Relaxed surfaces of ScGaS3 (P31c)

Miller indices refer to the conventional cell with roughly a = 9.8 Å, c = 18.6 Å. A slab's termination, or an adsorbate's site, needn't be the most stable one. Unless it was free, the lattice is the bulk crystal's, which may come from another functional.

A (0001) slab (14 Ga, 42 S and 14 Sc atoms), relaxed in r2SCAN+rVV10 with the first 28 atoms held:
70
Lattice="9.7845 0 0 -4.8923 8.4736 0 0 0 30.1824" pbc="T T F"
Sc 0 0 12.177
Sc 6.279 1.205 12.194
Sc 2.797 2.433 12.194
Sc -0.704 3.634 12.201
Sc 5.601 4.835 12.194
Sc 2.097 6.047 12.201
Sc -1.393 7.266 12.201
S 2.093 0.42 13.439
S 8.374 1.603 13.439
S 4.209 6.451 13.439
S 4.892 2.825 13.472
S 1.389 4.036 13.473
S -2.091 5.253 13.473
S 0.702 7.658 13.473
S 5.59 0.815 16.726
S 2.803 3.225 16.726
S 6.284 4.434 16.726
S 0 5.649 16.709
S -0.685 2.024 16.752
S 3.482 6.868 16.752
S -2.797 8.055 16.752
Ga 7.682 0.415 17.69
Ga 1.41 1.613 17.69
Ga 4.892 2.825 17.69
Ga -1.398 4.046 17.68
Ga 2.088 5.24 17.68
Ga 5.584 6.446 17.69
Ga -0.689 7.662 17.68
S 2.096 0.405 7.45
S 8.386 1.613 7.45
S 1.398 4.038 7.449
S -2.094 5.244 7.449
S 4.195 6.456 7.45
S 0.696 7.665 7.449
S 4.892 2.825 7.451
Ga 4.194 0.807 8.426
Ga 0.698 2.02 8.424
Ga 6.989 3.228 8.426
Ga 3.494 4.439 8.426
Ga 0 5.649 8.43
Ga -3.492 6.859 8.424
Ga 2.794 8.068 8.424
S 4.189 0.809 10.613
S 0.698 2.026 10.61
S 6.99 3.223 10.613
S 3.498 4.441 10.613
S 0 5.649 10.617
S -3.487 6.856 10.61
S 2.789 8.066 10.61
S 7.686 0.409 19.878
S 1.403 1.613 19.878
S 4.892 2.825 19.877
S -1.399 4.039 19.87
S 2.094 5.242 19.87
S 5.588 6.452 19.878
S -0.695 7.666 19.87
Sc 0 0 21.464
Sc 3.496 1.21 21.466
Sc 6.989 2.423 21.466
Sc 0.699 3.632 21.463
Sc 4.192 4.841 21.466
Sc -2.097 6.052 21.463
Sc 1.397 7.263 21.463
S 5.593 0.806 22.704
S -0.698 2.019 22.702
S 2.794 3.227 22.704
S 6.29 4.44 22.704
S 0 5.649 22.701
S 3.493 6.86 22.702
S -2.795 8.069 22.702

A (10-10) slab (28 Ga, 84 S and 28 Sc atoms), relaxed in r2SCAN+rVV10 with the first 82 atoms held:
140
Lattice="9.7845 0 0 0 18.5183 0 0 0 33.4774" pbc="T T F"
Sc 5.601 4.708 11.904
Sc 4.189 13.974 11.899
Ga 3.494 0.935 12.311
S 3.497 3.142 12.302
S 6.284 9.24 12.305
S 6.281 15.246 12.301
S 1.389 5.987 12.702
Ga 8.386 10.194 12.693
S 8.389 12.401 12.702
S 1.391 18.499 12.699
Sc 9.081 4.715 13.105
Sc 0.709 13.967 13.1
Ga 6.98 0.935 13.505
S 6.986 3.142 13.512
S 2.803 9.24 13.514
S 2.801 15.246 13.518
S 4.892 5.986 13.914
Ga 4.892 10.204 13.914
S 4.892 12.41 13.914
S 4.892 18.482 13.914
Sc 2.797 4.708 14.305
Sc 6.989 13.974 14.312
Ga 0.692 0.945 14.711
S 0.695 3.148 14.709
S 9.1 9.266 14.715
S 9.102 15.212 14.716
S 8.374 0.007 15.134
S 8.374 5.953 15.136
Ga 1.41 10.204 15.126
S 1.41 12.407 15.122
Sc 6.279 4.708 15.533
Sc 3.499 13.974 15.531
Ga 4.203 0.935 15.927
S 4.194 3.142 15.929
S 5.59 9.24 15.924
S 5.595 15.246 15.923
S 2.095 0.007 16.32
S 2.093 5.953 16.319
Ga 7.682 10.204 16.324
S 7.679 12.407 16.326
Sc 0 4.691 16.739
Sc 0 13.95 16.739
Ga 7.682 0.945 17.154
S 7.679 3.148 17.151
S 2.095 9.266 17.157
S 2.093 15.212 17.159
S 4.194 12.401 17.549
S 5.595 5.987 17.554
Ga 4.203 10.194 17.551
S 5.59 18.499 17.554
Sc 3.499 4.715 17.947
Sc 6.279 13.967 17.944
S 8.374 9.266 18.344
S 8.374 15.212 18.341
Ga 1.41 0.945 18.352
S 1.41 3.148 18.356
S 9.1 0.007 18.763
S 9.102 5.953 18.761
Ga 0.692 10.204 18.767
S 0.695 12.407 18.768
Sc 6.989 4.715 19.165
Sc 2.797 13.967 19.172
Ga 4.892 0.945 19.563
S 4.892 3.151 19.563
S 4.892 9.223 19.563
S 4.892 15.245 19.563
S 2.801 5.987 19.96
Ga 6.98 10.194 19.972
S 6.986 12.401 19.966
S 2.803 18.499 19.964
Sc 0.709 4.708 20.377
Sc 9.081 13.974 20.373
Ga 8.386 0.935 20.785
S 8.389 3.142 20.776
S 1.391 9.24 20.779
S 1.389 15.246 20.775
S 6.281 5.987 21.176
Ga 3.494 10.194 21.167
S 3.497 12.401 21.176
S 6.284 18.499 21.172
Sc 4.189 4.715 21.578
Sc 5.601 13.967 21.574
S 0.659 9.224 7.553
S 2.813 12.476 7.575
Ga 2.3 10.462 8.217
Sc 4.86 13.79 8.487
S 6.84 15.032 8.485
S 6.952 9.188 8.683
S 0.71 5.526 8.804
Ga 8.973 10.1 9.026
S 9.111 12.336 9.025
S 6.379 3.17 9.514
Sc 1.366 13.652 9.547
Sc 8.464 4.678 9.584
S 3.374 15.142 9.807
S 3.447 9.31 9.869
S 4.32 5.887 10.249
Ga 5.648 10.085 10.212
Ga 6.047 1.225 10.306
S 4.237 0.029 10.391
S 5.59 12.344 10.354
Sc 7.677 13.959 10.526
Sc 2.215 4.897 10.642
S 0.172 3.128 10.908
S 0.051 15.18 10.965
S 9.755 9.196 11.152
S 7.749 5.982 11.458
Ga 2.032 10.104 11.518
S 2.114 12.347 11.544
S 7.689 18.504 11.501
Ga 9.606 1.14 11.587
S 2.114 3.088 21.934
Ga 9.606 10.399 21.89
Ga 2.032 0.845 21.96
S 7.689 9.245 21.976
S 7.749 15.241 22.019
S 9.755 18.455 22.325
S 0.051 5.921 22.513
S 0.172 12.387 22.569
Sc 2.215 14.156 22.835
Sc 7.677 4.7 22.951
S 5.59 3.085 23.123
S 4.237 9.288 23.086
Ga 6.047 10.484 23.172
S 4.32 15.146 23.229
Ga 5.648 0.825 23.266
S 3.447 0.051 23.608
S 3.374 5.883 23.67
Sc 1.366 4.392 23.931
Sc 8.464 13.937 23.893
S 6.379 12.429 23.963
Ga 8.973 0.841 24.451
S 9.111 3.076 24.453
S 0.71 14.785 24.673
S 6.952 18.447 24.795
Sc 4.86 4.531 24.99
S 6.84 5.773 24.993
Ga 2.3 1.203 25.26
S 2.813 3.216 25.903
S 0.659 18.484 25.925

A (10-12) slab (28 Ga, 84 S and 28 Sc atoms), relaxed in r2SCAN+rVV10 with the first 90 atoms held:
140
Lattice="9.7845 0 0 0 25.1026 0 0 0 31.7253" pbc="T T F"
S 2.803 22.655 11.923
Ga 8.386 23.913 11.962
Sc 1.387 3.769 12.132
Sc 3.499 16.324 12.138
S 0 9.821 12.207
S 4.892 14.078 12.275
S 6.985 5.218 12.393
S 2.094 1.249 12.565
Ga 2.088 10.813 12.561
S 5.595 17.527 12.708
S 9.1 21.863 12.827
Ga 4.892 23.095 12.869
Sc 7.689 2.94 13.038
Sc 6.989 15.501 13.037
S 3.482 9.029 13.136
S 8.389 13.253 13.163
S 3.482 4.419 13.265
S 8.389 0.432 13.458
Ga 5.584 10.007 13.457
S 9.102 16.687 13.575
S 5.59 21.028 13.701
Ga 1.41 22.278 13.763
Sc 4.189 2.135 13.928
Sc 0.709 14.678 13.927
S 6.987 8.228 14.011
S 2.094 12.436 14.056
S 0 3.619 14.189
Ga 9.095 9.178 14.347
S 4.892 24.723 14.359
S 2.801 15.903 14.482
S 2.095 20.214 14.629
Ga 7.682 21.469 14.647
Sc 0.709 1.319 14.809
Sc 4.189 13.872 14.817
S 0.698 7.376 14.904
S 5.588 11.633 14.943
S 6.281 2.802 15.084
S 1.41 23.905 15.247
Ga 2.79 8.358 15.259
S 6.281 15.082 15.38
S 8.374 19.413 15.504
Ga 4.203 20.633 15.546
Sc 6.989 0.505 15.708
Sc 7.689 13.056 15.698
S 4.207 6.579 15.813
S 9.086 10.805 15.838
S 2.801 1.98 15.981
Ga 6.303 7.549 16.143
S 7.679 23.092 16.136
S 0 14.263 16.273
S 4.892 18.558 16.375
Ga 0.692 19.82 16.449
Sc 1.387 12.227 16.604
Sc 3.499 24.785 16.607
S 7.695 5.749 16.681
S 2.787 9.984 16.744
S 9.102 1.146 16.842
Ga 0 6.73 17.037
S 4.194 22.262 17.034
S 3.482 13.414 17.152
S 1.391 17.75 17.283
Ga 6.98 18.998 17.332
Sc 4.892 11.401 17.482
Sc 0 23.952 17.482
S 1.391 4.933 17.573
S 6.302 9.171 17.633
S 5.595 0.356 17.756
Ga 3.494 5.899 17.931
S 0.695 21.444 17.937
S 6.985 12.615 18.024
S 7.695 16.934 18.174
Ga 3.494 18.192 18.213
Sc 8.391 10.603 18.389
Sc 6.279 23.151 18.383
S 4.892 4.1 18.458
S 0 8.358 18.526
S 2.093 24.6 18.644
Ga 6.98 5.093 18.812
S 6.986 20.631 18.816
S 0.702 11.807 18.959
S 4.207 16.142 19.078
Ga 0 17.375 19.12
Sc 2.097 9.78 19.288
Sc 2.797 22.322 19.289
S 8.374 3.308 19.387
S 3.497 7.532 19.414
S 8.374 23.801 19.516
Ga 0.692 4.286 19.708
S 3.497 19.814 19.709
S 4.209 10.966 19.826
S 0.747 1.699 7.64
S 7.024 0.874 8.405
Ga 2.361 2.179 9.004
S 3.49 0.157 9.338
Ga 9.031 1.35 9.302
S 9.161 12.297 9.622
S 2.92 4.104 9.852
Ga 5.697 0.444 10.105
S 9.778 24.286 10.175
S 2.782 11.503 10.421
Ga 1.181 13.257 10.388
S 9.184 2.995 10.798
S 1.438 15.257 11.048
S 6.282 23.462 11.055
Ga 2.055 24.692 11.088
S 6.3 10.616 11.283
Ga 4.74 12.206 11.265
Sc 5.02 4.377 11.413
S 5.624 2.013 11.713
Ga 8.455 11.65 11.656
Ga 6.05 16.971 19.88
Sc 5.563 8.935 20.239
Sc 9.072 21.534 20.171
S 1.994 2.586 20.271
S 7.056 6.76 20.268
S 4.916 22.899 20.436
Ga 4.061 3.354 20.621
S 7.669 10.202 20.706
S 0.22 18.748 20.735
S 5.529 1.695 21.101
S 0.686 6 21.124
Sc 9.122 8.24 21.133
Sc 5.541 20.577 21.191
S 1.377 22.091 21.339
Ga 7.195 3.035 21.399
S 1.475 9.319 21.633
S 6.385 17.866 21.784
S 4.288 5.008 22.105
Sc 2.828 7.17 22.12
Sc 2.186 19.904 22.179
S 7.76 21.216 22.248
Sc 6.31 6.332 22.631
S 4.972 8.393 22.59
Sc 8.492 18.993 22.756
S 7.748 4.119 23.201
S 4.273 20.327 23.176
S 8.312 7.628 23.443
Sc 9.77 5.709 23.486
S 0.694 19.131 23.962
S 2.002 6.515 24.309

A (10-11) slab (28 Ga, 84 S and 28 Sc atoms), relaxed in r2SCAN+rVV10 with the first 96 atoms held:
140
Lattice="9.7845 0 0 4.8923 20.3649 0 0 0 34.0697" pbc="T T F"
S 8.374 17.513 11.855
Ga 10.476 18.543 11.861
Sc 4.189 2.274 11.969
S 4.892 7.212 12.013
S 6.281 3.598 12.133
S 11.878 13.658 12.318
Sc 6.279 12.199 12.514
S 10.48 10.437 12.614
S 5.588 0.181 12.776
Ga 6.98 7.924 12.789
S 11.88 17.02 12.934
Ga 13.987 18.027 12.963
Sc 7.689 1.768 13.058
S 11.176 6.721 13.125
S 9.785 3.093 13.234
S 8.374 13.166 13.394
Sc 12.581 11.688 13.631
S 6.986 9.934 13.701
Ga 3.494 7.428 13.875
S 13.978 20.033 13.883
S 5.59 16.483 14.045
Ga 7.682 17.526 14.083
Sc 1.387 1.257 14.175
S 7.695 6.218 14.224
S 3.482 2.554 14.332
S 4.892 12.688 14.518
Sc 9.081 11.195 14.726
S 3.497 9.43 14.801
Ga 9.785 6.928 14.989
S 7.679 19.53 14.997
S 9.1 16.003 15.155
Ga 11.195 17.027 15.172
Sc 4.892 0.74 15.264
S 4.207 5.742 15.327
S 6.985 2.062 15.407
S 11.173 12.184 15.621
Sc 5.601 10.689 15.815
S 9.785 8.934 15.907
Ga 6.303 6.425 16.091
S 11.194 19.029 16.092
S 12.588 15.48 16.237
Ga 4.892 16.523 16.274
Sc 8.391 0.259 16.372
S 10.482 5.216 16.416
S 0.702 1.579 16.545
S 7.693 11.678 16.727
Sc 11.881 10.191 16.92
S 6.302 8.429 17.004
Ga 2.79 5.926 17.181
S 4.892 18.529 17.191
S 6.284 14.977 17.336
Ga 8.386 16.006 17.38
S 6.987 4.726 17.548
Sc 6.989 20.117 17.48
S 4.209 1.046 17.628
S 4.209 11.149 17.802
Sc 8.391 9.684 18.028
S 2.787 7.928 18.099
Ga 9.095 5.406 18.292
S 8.389 18.016 18.29
S 9.785 14.456 18.434
Ga 11.872 15.509 18.466
S 3.482 4.232 18.627
Sc 10.494 19.606 18.58
S 7.693 0.578 18.732
S 10.487 10.677 18.914
Sc 4.892 9.159 19.116
S 9.086 7.413 19.208
Ga 5.584 4.909 19.402
S 11.878 17.513 19.39
S 3.482 13.988 19.561
Ga 5.584 15.017 19.566
S 9.785 3.686 19.718
Sc 13.973 19.113 19.674
S 1.389 0.072 19.838
S 6.985 10.132 20.024
Sc 11.171 8.673 20.22
S 5.588 6.912 20.32
Ga 2.088 4.399 20.494
S 5.588 17.02 20.482
S 6.987 13.494 20.639
Ga 9.095 14.502 20.668
S 6.284 3.196 20.83
Sc 7.689 18.607 20.763
S 9.785 19.932 20.94
S 3.482 9.64 21.099
Sc 7.689 8.162 21.336
S 2.094 6.408 21.406
Ga 8.386 3.902 21.58
S 9.086 16.507 21.588
S 10.482 12.957 21.751
Ga 12.574 14 21.788
S 2.803 2.693 21.929
Sc 11.171 18.096 21.88
S 13.266 19.393 22.037
S 9.785 9.162 22.224
S 14.102 19.55 7.542
S 1.412 2.478 8.023
Ga 1.2 0.365 8.055
S 5.524 4.898 8.379
S 7.672 19.08 8.627
Sc 3.505 3.797 8.768
S 5.632 8.916 8.85
S 5.05 1.831 9.211
Ga 9.584 20.102 9.208
S 11.17 18.547 9.63
Ga 13.313 19.639 9.63
Sc 7.032 3.585 9.79
S 9.123 4.694 9.816
S 2.135 8.303 9.841
Ga 7.24 9.774 10.02
S 7.787 11.878 10.236
S 8.351 1.305 10.491
Ga 4.152 9.004 10.565
S 4.843 18.005 10.75
Sc 10.386 2.951 10.807
S 8.373 7.954 10.935
Ga 6.909 19.009 10.89
S 2.83 4.134 11.025
S 4.296 11.037 11.5
S 2.072 0.733 11.563
Ga 10.586 8.414 11.591
Sc 9.898 12.585 11.625
Ga 4.708 3.803 22.32
Sc 4.197 7.705 22.441
S 8.357 5.886 22.596
Sc 4.961 17.584 22.775
S 9.154 2.265 22.917
S 12.845 15.865 22.969
S 6.921 18.797 23.125
S 6.273 8.655 23.344
Ga 1.154 3.35 23.521
Sc 10.391 7.187 23.66
S 5.042 5.306 23.779
S 2.823 8.118 24.474
Sc 7.044 6.818 24.806
S 1.427 4.751 25.094
Sc 3.525 6.14 25.613
S 9.126 7.547 25.633
S 5.539 6.527 26.725
